Relaxed surfaces of Ba2ZnTeO6 (C2/m)

Miller indices refer to the conventional cell with roughly a = 10.0 Å, b = 5.8 Å, c = 10.1 Å, beta = 110.1°. A slab's termination, or an adsorbate's site, needn't be the most stable one. Unless it was free, the lattice is the bulk crystal's, which may come from another functional.

A (001) slab (16 Ba, 48 O, 8 Te and 8 Zn atoms), relaxed in r2SCAN+rVV10 with the first 40 atoms held:
80
Lattice="5.8089 0 0 0.0017 10.0604 0 0 0 34.8803" pbc="T T F"
O 1.294 0.747 13.548
O 4.423 0.744 13.492
O 2.857 3.458 13.492
O 1.52 5.774 13.492
O 4.199 5.777 13.548
O 5.762 8.488 13.492
Ba 5.758 3.323 13.558
Ba 2.854 8.354 13.558
Te 2.841 4.993 14.665
Te 5.747 10.023 14.665
O 5.729 1.498 15.838
Ba 2.829 1.633 15.773
O 1.483 4.209 15.782
O 4.163 4.212 15.838
O 2.826 6.528 15.838
Ba 5.734 6.663 15.773
O 1.259 9.242 15.838
O 4.389 9.24 15.782
Zn 2.795 4.966 17.44
Zn 5.7 9.997 17.44
Ba 5.698 3.289 17.943
Ba 2.794 8.319 17.943
O 4.074 0.79 18.239
O 2.722 3.132 18.239
O 1.17 5.82 18.239
O 5.627 8.163 18.239
O 1.361 0.786 18.484
O 4.267 5.816 18.484
Te 2.819 1.627 19.435
Te 5.725 6.658 19.435
O 4.277 2.469 20.387
O 1.374 7.499 20.387
O 2.917 0.122 20.631
O 1.565 2.465 20.631
O 0.013 5.153 20.631
O 4.47 7.495 20.631
Ba 2.846 4.996 20.928
Ba 5.751 10.026 20.928
Zn 5.749 3.319 21.43
Zn 2.846 8.349 21.43
O 0.965 2.375 8.429
Zn 2.693 1.728 8.526
Ba 2.799 5.256 8.585
Ba 5.717 9.778 8.614
O 4.131 2.854 8.734
O 2.938 9.954 8.666
O 4.192 7.546 8.847
O 0.01 4.959 8.879
O 1.42 7.646 8.863
Te 5.717 3.33 9.78
Te 2.84 8.374 9.856
O 5.64 1.671 10.792
O 1.491 3.857 10.831
O 2.788 6.799 11.039
O 4.214 9.157 10.991
O 1.549 9.291 10.985
O 4.53 4.109 11.127
Ba 5.74 6.659 11.137
Ba 2.889 1.637 11.575
Zn 2.856 4.984 11.889
Zn 5.761 10.017 11.901
O 2.815 6.795 22.972
O 1.482 9.109 22.985
O 4.166 9.119 23.03
O 5.72 1.749 23.106
O 4.381 4.078 23.111
Ba 5.726 6.73 23.059
Ba 2.82 1.537 23.155
O 1.271 4.079 23.16
Te 5.716 3.291 24.219
Te 2.815 8.337 24.246
Ba 2.811 5.175 25.19
O 1.414 7.496 25.203
O 4.2 7.489 25.218
Ba 5.721 9.789 25.233
O 2.793 9.934 25.243
O 1.208 2.509 25.507
O 4.367 2.531 25.47
O 5.704 4.802 25.524
Zn 5.684 3.249 26.732
